Relaxed structures from a DFT study of acetylacetone (enol) adsorbed on bare Ge(100), with buckled dimers (p(2×2))

They can include metastable forms and reference structures, such as a clean host or a free molecule. Learned potentials proposed many of the starting structures, and made any amorphous part.

A slab (C5Ge56H24O2), relaxed in r2SCAN+rVV10 with the first 32 atoms held:
87
Lattice="11.3135 0 0 0 11.3135 0 0 0 31" pbc="T T F"
H 3.683 0.842 5.007
H 9.322 0.855 5
H 4.815 1.974 5.007
H 10.459 1.992 5
H 0.855 3.665 5
H 6.498 3.683 5.007
H 1.992 4.802 5
H 7.63 4.815 5.007
H 3.665 6.511 5
H 9.34 6.498 5.007
H 4.802 7.649 5
H 10.472 7.63 5.007
H 0.842 9.34 5.007
H 6.511 9.322 5
H 1.974 10.472 5.007
H 7.649 10.459 5
Ge 2.828 0 5.938
Ge 8.485 0 5.938
Ge 0 2.828 5.938
Ge 5.657 2.828 5.938
Ge 2.828 5.657 5.938
Ge 8.485 5.657 5.938
Ge 0 8.485 5.938
Ge 5.657 8.485 5.938
Ge 1.414 1.414 7.353
Ge 7.071 1.414 7.353
Ge 4.243 4.243 7.353
Ge 9.899 4.243 7.353
Ge 1.414 7.071 7.353
Ge 7.071 7.071 7.353
Ge 4.243 9.899 7.353
Ge 9.899 9.899 7.353
Ge 11.306 0.007 8.756
Ge 8.526 2.786 8.753
Ge 2.783 2.877 8.765
Ge 0.014 5.646 8.765
Ge 5.643 5.665 8.754
Ge 2.863 8.445 8.755
Ge 8.454 8.519 8.763
Ge 5.663 11.311 8.766
Ge 4.218 1.446 10.096
Ge 7.088 4.223 10.068
Ge 9.89 7.087 10.098
Ge 1.425 9.874 10.083
Ge 9.927 1.399 10.246
Ge 4.245 7.042 10.246
Ge 1.397 4.265 10.278
Ge 7.059 9.916 10.251
Ge 8.506 5.611 11.444
Ge 5.668 2.84 11.483
Ge 0.037 8.46 11.483
Ge 2.824 11.307 11.469
Ge 8.481 0.019 11.697
Ge 11.305 2.821 11.723
Ge 2.831 5.67 11.743
Ge 5.635 8.489 11.678
Ge 9.737 4.203 13.042
Ge 7.134 7.018 12.965
Ge 9.946 9.843 13.022
Ge 1.574 1.455 13.063
Ge 7.117 1.568 13.069
Ge 4.213 4.094 13.083
Ge 1.441 7.223 13.089
Ge 4.104 9.87 13.051
Ge 4.975 0.696 13.832
Ge 6.362 4.913 13.899
Ge 0.768 10.624 13.881
Ge 10.78 6.145 14.098
Ge 9.039 7.906 14.213
Ge 3.28 2.377 14.67
Ge 8.089 3.238 14.693
Ge 2.435 8.913 14.684
O 10.886 5.822 15.934
C 8.752 7.776 16.237
H 6.817 8.716 16.233
H 8.841 5.837 16.388
O 8.133 6.499 16.397
H 8.166 9.824 16.545
C 11.053 6.908 16.743
C 7.781 8.821 16.734
H 1.866 6.811 16.836
C 10.098 7.854 16.87
C 1.012 6.881 17.515
H 10.296 8.698 17.521
H 7.624 8.699 17.81
H 1.032 5.99 18.148
H 1.124 7.766 18.139

A slab (C5Ge56H24O2), relaxed in r2SCAN+rVV10 with the first 32 atoms held:
87
Lattice="11.3135 0 0 0 11.3135 0 0 0 31" pbc="T T F"
H 3.683 0.842 5.007
H 9.322 0.855 5
H 4.815 1.974 5.007
H 10.459 1.992 5
H 0.855 3.665 5
H 6.498 3.683 5.007
H 1.992 4.802 5
H 7.63 4.815 5.007
H 3.665 6.511 5
H 9.34 6.498 5.007
H 4.802 7.649 5
H 10.472 7.63 5.007
H 0.842 9.34 5.007
H 6.511 9.322 5
H 1.974 10.472 5.007
H 7.649 10.459 5
Ge 2.828 0 5.938
Ge 8.485 0 5.938
Ge 0 2.828 5.938
Ge 5.657 2.828 5.938
Ge 2.828 5.657 5.938
Ge 8.485 5.657 5.938
Ge 0 8.485 5.938
Ge 5.657 8.485 5.938
Ge 1.414 1.414 7.353
Ge 7.071 1.414 7.353
Ge 4.243 4.243 7.353
Ge 9.899 4.243 7.353
Ge 1.414 7.071 7.353
Ge 7.071 7.071 7.353
Ge 4.243 9.899 7.353
Ge 9.899 9.899 7.353
Ge 11.306 0.005 8.766
Ge 8.512 2.8 8.763
Ge 2.793 2.867 8.755
Ge 0.014 5.647 8.754
Ge 5.641 5.671 8.767
Ge 2.874 8.439 8.765
Ge 8.446 8.524 8.754
Ge 5.665 11.303 8.756
Ge 4.23 1.434 10.081
Ge 7.076 4.228 10.102
Ge 9.881 7.084 10.071
Ge 1.438 9.871 10.094
Ge 9.909 1.407 10.249
Ge 1.413 4.272 10.246
Ge 7.043 9.907 10.246
Ge 4.261 7.056 10.282
Ge 2.825 0.012 11.473
Ge 5.606 2.856 11.479
Ge 8.453 5.709 11.454
Ge 11.298 8.48 11.474
Ge 0.026 2.823 11.682
Ge 2.833 5.64 11.738
Ge 5.673 8.492 11.738
Ge 8.493 11.292 11.686
Ge 7.002 1.441 13.01
Ge 9.858 4.316 12.974
Ge 1.569 1.467 13.068
Ge 4.24 4.115 13.092
Ge 7.22 7.089 13.069
Ge 1.459 7.231 13.066
Ge 9.864 9.758 13.064
Ge 4.085 9.872 13.065
Ge 0.691 10.639 13.824
Ge 4.856 0.716 13.899
Ge 10.616 6.448 13.875
Ge 7.851 3.458 14.095
Ge 6.12 5.226 14.227
Ge 3.222 2.465 14.719
Ge 8.881 8.091 14.689
Ge 2.376 8.946 14.666
O 8.171 3.177 15.909
H 10.559 4.273 16.278
C 6.095 5.165 16.281
H 4.167 6.109 16.455
H 5.538 7.231 16.521
H 6.24 3.251 16.567
O 5.525 3.903 16.619
C 8.45 4.347 16.57
C 7.51 5.3 16.733
C 5.185 6.243 16.824
C 9.841 4.423 17.093
H 7.789 6.213 17.248
H 10.037 5.379 17.578
H 10.016 3.617 17.81
H 5.164 6.196 17.917

A slab (C5Ge56H24O2), relaxed in r2SCAN+rVV10 with the first 32 atoms held:
87
Lattice="11.3135 0 0 0 11.3135 0 0 0 31" pbc="T T F"
H 3.683 0.842 5.007
H 9.322 0.855 5
H 4.815 1.974 5.007
H 10.459 1.992 5
H 0.855 3.665 5
H 6.498 3.683 5.007
H 1.992 4.802 5
H 7.63 4.815 5.007
H 3.665 6.511 5
H 9.34 6.498 5.007
H 4.802 7.649 5
H 10.472 7.63 5.007
H 0.842 9.34 5.007
H 6.511 9.322 5
H 1.974 10.472 5.007
H 7.649 10.459 5
Ge 2.828 0 5.938
Ge 8.485 0 5.938
Ge 0 2.828 5.938
Ge 5.657 2.828 5.938
Ge 2.828 5.657 5.938
Ge 8.485 5.657 5.938
Ge 0 8.485 5.938
Ge 5.657 8.485 5.938
Ge 1.414 1.414 7.353
Ge 7.071 1.414 7.353
Ge 4.243 4.243 7.353
Ge 9.899 4.243 7.353
Ge 1.414 7.071 7.353
Ge 7.071 7.071 7.353
Ge 4.243 9.899 7.353
Ge 9.899 9.899 7.353
Ge 11.294 0.009 8.755
Ge 8.526 2.786 8.765
Ge 2.789 2.874 8.757
Ge 0.011 5.647 8.76
Ge 5.65 5.663 8.76
Ge 2.873 8.439 8.762
Ge 8.442 8.533 8.758
Ge 5.666 11.306 8.761
Ge 4.221 1.439 10.08
Ge 7.078 4.212 10.091
Ge 9.874 7.091 10.074
Ge 1.419 9.875 10.069
Ge 9.92 1.393 10.267
Ge 1.401 4.264 10.261
Ge 4.271 7.045 10.264
Ge 7.055 9.924 10.264
Ge 2.813 11.305 11.43
Ge 5.672 2.803 11.485
Ge 8.478 5.661 11.455
Ge 0.001 8.471 11.467
Ge 8.487 0.002 11.735
Ge 0.021 2.818 11.716
Ge 2.852 5.639 11.727
Ge 5.66 8.49 11.716
Ge 9.78 4.238 13.024
Ge 4.084 9.921 12.977
Ge 1.595 1.441 13.057
Ge 7.092 1.563 13.071
Ge 4.221 4.059 13.079
Ge 7.229 7.107 13.059
Ge 1.486 7.229 13.058
Ge 9.886 9.748 13.06
Ge 6.358 4.964 13.827
Ge 10.66 6.364 13.836
Ge 0.721 10.614 13.825
Ge 5.028 0.61 14.054
Ge 8.077 3.305 14.611
Ge 2.432 8.953 14.627
Ge 3.26 2.381 14.714
Ge 8.953 8.035 14.653
O 5.543 10.874 15.716
H 5.501 9.192 15.78
O 5.791 8.399 16.3
H 6.98 1.765 16.539
C 6.066 11.195 16.844
H 5.285 1.841 16.989
C 6.22 1.31 17.193
C 6.376 8.826 17.391
H 7.712 7.241 17.69
C 6.496 10.168 17.705
H 6.521 1.45 18.228
C 6.909 7.739 18.242
H 6.131 6.995 18.422
H 6.964 10.438 18.64
H 7.296 8.115 19.185

A slab (C5Ge56H24O2), relaxed in r2SCAN+rVV10 with the first 32 atoms held:
87
Lattice="11.3135 0 0 0 11.3135 0 0 0 31" pbc="T T F"
H 3.683 0.842 5.007
H 9.322 0.855 5
H 4.815 1.974 5.007
H 10.459 1.992 5
H 0.855 3.665 5
H 6.498 3.683 5.007
H 1.992 4.802 5
H 7.63 4.815 5.007
H 3.665 6.511 5
H 9.34 6.498 5.007
H 4.802 7.649 5
H 10.472 7.63 5.007
H 0.842 9.34 5.007
H 6.511 9.322 5
H 1.974 10.472 5.007
H 7.649 10.459 5
Ge 2.828 0 5.938
Ge 8.485 0 5.938
Ge 0 2.828 5.938
Ge 5.657 2.828 5.938
Ge 2.828 5.657 5.938
Ge 8.485 5.657 5.938
Ge 0 8.485 5.938
Ge 5.657 8.485 5.938
Ge 1.414 1.414 7.353
Ge 7.071 1.414 7.353
Ge 4.243 4.243 7.353
Ge 9.899 4.243 7.353
Ge 1.414 7.071 7.353
Ge 7.071 7.071 7.353
Ge 4.243 9.899 7.353
Ge 9.899 9.899 7.353
Ge 11.303 0.011 8.755
Ge 8.522 2.791 8.756
Ge 2.786 2.875 8.761
Ge 0.014 5.651 8.763
Ge 5.649 5.665 8.764
Ge 2.879 8.432 8.758
Ge 8.439 8.525 8.759
Ge 5.662 11.305 8.762
Ge 4.23 1.449 10.085
Ge 7.094 4.225 10.089
Ge 9.876 7.089 10.081
Ge 1.443 9.878 10.061
Ge 9.915 1.4 10.247
Ge 1.409 4.277 10.268
Ge 4.261 7.04 10.276
Ge 7.035 9.903 10.26
Ge 0.001 8.498 11.445
Ge 2.83 11.311 11.447
Ge 5.645 2.855 11.482
Ge 8.476 5.674 11.473
Ge 8.46 0.009 11.684
Ge 11.303 2.851 11.694
Ge 5.65 8.465 11.743
Ge 2.842 5.654 11.767
Ge 1.553 1.462 13.004
Ge 7.085 1.556 13.033
Ge 9.845 9.769 13.006
Ge 4.25 4.074 13.108
Ge 9.736 4.205 13.053
Ge 7.214 7.05 13.068
Ge 1.418 7.242 13.057
Ge 4.07 9.864 13.056
Ge 4.946 0.689 13.818
Ge 10.591 6.357 13.828
Ge 0.644 10.67 13.791
Ge 6.345 4.977 14.151
Ge 3.24 2.341 14.643
Ge 8.919 8.081 14.603
Ge 2.308 9.002 14.643
Ge 8.107 3.163 14.663
H 3.634 6.58 15.234
H 2.565 5.25 15.782
C 3.367 5.932 16.068
H 5.99 6.733 16.107
C 5.881 5.687 16.373
C 4.537 5.161 16.564
H 8.961 5.112 16.753
H 2.999 6.571 16.877
H 8.294 6.736 16.998
O 4.361 4.088 17.175
C 6.906 5.112 17.171
C 8.249 5.703 17.341
H 5.663 3.795 17.629
O 6.688 4.012 17.803
H 8.55 5.618 18.386

The free adsorbate (C5H8O2), relaxed in r2SCAN+rVV10:
15
C5H8O2
C 2.459 -0.638 0.431
C 1.021 -0.773 0.023
O 0.628 -1.877 -0.425
C 0.132 0.335 0.145
C -1.181 0.193 -0.242
C -2.194 1.276 -0.166
O -1.625 -0.946 -0.716
H 3.095 -0.89 -0.42
H 2.675 -1.366 1.215
H 2.703 0.361 0.786
H 0.481 1.281 0.532
H -3.025 0.956 0.465
H -1.77 2.195 0.23
H -2.604 1.463 -1.161
H -0.795 -1.569 -0.697
